Relaxed structures: Fm-3m ZrN(100) on Fm-3m NiSi2(111)

6 cells of ZrN(100) on 5 of NiSi2(111), with [01-1] along [1-21]; the film is strained by +1.6% and −2.2% in the plane and +0.3% along its normal. The learned potential PET-MAD placed the film on the substrate, for up to three pairs of terminations. DFT then relaxed up to 6 Å on each side of the interface, with the rest of the substrate held and the rest of the film rigid, and the same atoms of each slab alone.

The interface (36 N, 20 Ni, 40 Si and 36 Zr atoms), relaxed in r2SCAN+rVV10:
132
Lattice="0 6.5824 0 -9.5009 -3.2912 0 0 0 38.4" pbc="T T F"
Si -5.704 -1.093 6.927
Si -7.604 2.198 6.927
Si -3.804 2.198 6.927
Si -0.003 2.198 6.927
Si -1.903 5.489 6.927
Ni -7.604 0.004 7.687
Ni -3.804 0.004 7.687
Ni -0.004 0.004 7.687
Ni -5.704 3.296 7.687
Ni -1.904 3.296 7.687
Si -7.604 -2.189 8.407
Si -5.704 1.102 8.407
Si -1.903 1.102 8.407
Si -3.804 4.393 8.407
Si -0.003 4.393 8.407
Si -7.603 0.001 9.975
Si -3.803 0.001 9.975
Si -0.003 0.001 9.975
Si -5.703 3.292 9.975
Si -1.903 3.292 9.975
Ni -7.604 -2.193 10.771
Ni -5.703 1.099 10.771
Ni -1.903 1.099 10.771
Ni -3.803 4.39 10.771
Ni -0.003 4.39 10.771
Si -5.703 -1.096 11.521
Si -7.603 2.196 11.521
Si -3.802 2.196 11.521
Si -0.002 2.196 11.521
Si -1.902 5.487 11.521
Si -7.61 -2.177 13.083
Si -9.494 1.116 13.08
Si -5.698 1.112 13.072
Si -1.902 1.116 13.081
Si -3.786 4.406 13.082
Ni -5.699 -1.077 13.815
Ni -7.591 2.21 13.864
Ni -3.808 2.211 13.864
Ni -0.022 2.223 13.86
Ni -1.875 5.514 13.859
Si -7.598 0.009 14.634
Si -3.8 0.008 14.634
Si -9.48 -3.25 14.678
Si -5.699 3.338 14.665
Si -1.918 3.332 14.679
Si -5.697 -1.069 16.148
Si -7.59 2.225 16.195
Si -3.806 2.224 16.195
Si -0.019 2.25 16.203
Si -1.875 5.543 16.204
Ni -7.591 -0.016 16.928
Ni -3.803 -0.015 16.927
Ni -9.434 -3.203 16.995
Ni -5.699 3.389 16.983
Ni -1.963 3.378 16.997
Si -5.698 1.187 17.522
Si -9.486 1.166 17.615
Si -1.91 1.168 17.619
Si -7.505 -2.084 17.93
Si -3.896 4.5 17.929
N -7.29 -1.925 19.84
Zr -5.701 -0.134 19.83
Zr -5.7 2.957 19.807
N -4.11 4.661 19.836
Zr -8.835 -0.165 19.884
Zr -2.568 -0.166 19.886
Zr -8.951 3.012 19.882
Zr -2.453 3.007 19.883
N -7.323 1.465 20.09
N -4.08 1.463 20.091
N -0.854 1.464 20.12
N -1.047 4.762 20.122
N -5.702 -0.224 22.141
Zr -7.282 -1.871 22.213
N -8.862 -0.207 22.192
N -2.54 -0.206 22.194
N -8.865 3.08 22.191
N -5.701 3.081 22.152
N -2.535 3.08 22.189
Zr -4.119 4.712 22.214
Zr -7.268 1.436 22.265
Zr -4.135 1.436 22.267
Zr -0.958 1.438 22.265
Zr -0.944 4.73 22.265
N -7.284 -1.851 24.533
Zr -8.868 -0.205 24.533
Zr -5.701 -0.205 24.533
Zr -2.534 -0.205 24.533
N -7.284 1.44 24.533
N -4.117 1.44 24.533
N -0.95 1.44 24.533
Zr -8.868 3.086 24.533
Zr -5.701 3.086 24.533
Zr -2.534 3.086 24.533
N -4.117 4.731 24.533
N -0.95 4.731 24.533
Zr -7.284 -1.851 26.83
N -8.868 -0.205 26.83
N -5.701 -0.205 26.83
N -2.534 -0.205 26.83
Zr -7.284 1.44 26.83
Zr -4.117 1.44 26.83
Zr -0.95 1.44 26.83
N -8.868 3.086 26.83
N -5.701 3.086 26.83
N -2.534 3.086 26.83
Zr -4.117 4.731 26.83
Zr -0.95 4.731 26.83
N -7.282 -1.852 29.14
Zr -8.868 -0.207 29.108
Zr -5.701 -0.207 29.108
Zr -2.534 -0.207 29.108
N -7.282 1.439 29.14
N -4.116 1.439 29.14
N -0.949 1.439 29.14
Zr -8.868 3.084 29.108
Zr -5.701 3.084 29.108
Zr -2.534 3.084 29.108
N -4.116 4.73 29.14
N -0.949 4.73 29.14
Zr -7.283 -1.851 31.296
Zr -7.283 1.441 31.296
Zr -4.116 1.441 31.296
Zr -0.949 1.441 31.296
Zr -4.116 4.732 31.296
Zr -0.949 4.732 31.296
N -8.864 -0.205 31.497
N -5.697 -0.205 31.497
N -2.53 -0.205 31.497
N -8.864 3.086 31.497
N -5.697 3.086 31.497
N -2.53 3.087 31.497

The strained slab of Fm-3m ZrN(100) alone (36 N and 36 Zr atoms), relaxed in r2SCAN+rVV10:
72
Lattice="0 6.5824 0 -9.5009 -3.2912 0 0 0 25.6" pbc="T T F"
N -7.283 -1.812 7.027
N -7.283 1.48 7.027
N -4.116 1.48 7.027
N -0.949 1.48 7.027
N -4.116 4.771 7.027
N -0.949 4.771 7.027
Zr -8.867 -0.166 7.198
Zr -5.7 -0.166 7.198
Zr -2.533 -0.166 7.198
Zr -8.866 3.125 7.198
Zr -5.699 3.125 7.198
Zr -2.532 3.126 7.198
N -8.867 -0.166 9.349
N -5.699 -0.166 9.349
N -2.532 -0.166 9.349
N -8.867 3.125 9.349
N -5.7 3.125 9.349
N -2.533 3.125 9.349
Zr -7.283 -1.811 9.393
Zr -7.283 1.48 9.393
Zr -4.116 1.48 9.393
Zr -0.949 1.48 9.393
Zr -4.116 4.771 9.393
Zr -0.949 4.771 9.393
N -7.283 -1.812 11.652
Zr -8.867 -0.166 11.652
Zr -5.7 -0.166 11.652
Zr -2.533 -0.166 11.652
N -7.283 1.48 11.652
N -4.116 1.48 11.652
N -0.949 1.48 11.652
Zr -8.867 3.125 11.652
Zr -5.7 3.125 11.652
Zr -2.533 3.125 11.652
N -4.116 4.771 11.652
N -0.949 4.771 11.652
Zr -7.283 -1.812 13.949
N -8.867 -0.166 13.949
N -5.7 -0.166 13.949
N -2.533 -0.166 13.949
Zr -7.283 1.48 13.949
Zr -4.116 1.48 13.949
Zr -0.949 1.48 13.949
N -8.867 3.125 13.949
N -5.7 3.125 13.949
N -2.533 3.125 13.949
Zr -4.116 4.771 13.949
Zr -0.949 4.771 13.949
Zr -8.867 -0.167 16.226
Zr -5.7 -0.167 16.226
Zr -2.533 -0.167 16.226
Zr -8.867 3.124 16.226
Zr -5.7 3.124 16.226
Zr -2.533 3.124 16.226
N -7.281 -1.813 16.259
N -7.281 1.479 16.259
N -4.114 1.479 16.259
N -0.947 1.479 16.259
N -4.114 4.77 16.259
N -0.947 4.77 16.259
Zr -7.282 -1.811 18.414
Zr -7.282 1.48 18.414
Zr -4.115 1.48 18.414
Zr -0.948 1.48 18.414
Zr -4.115 4.771 18.414
Zr -0.948 4.771 18.414
N -8.863 -0.165 18.616
N -5.696 -0.165 18.616
N -2.529 -0.165 18.616
N -8.863 3.126 18.616
N -5.696 3.126 18.616
N -2.529 3.126 18.616
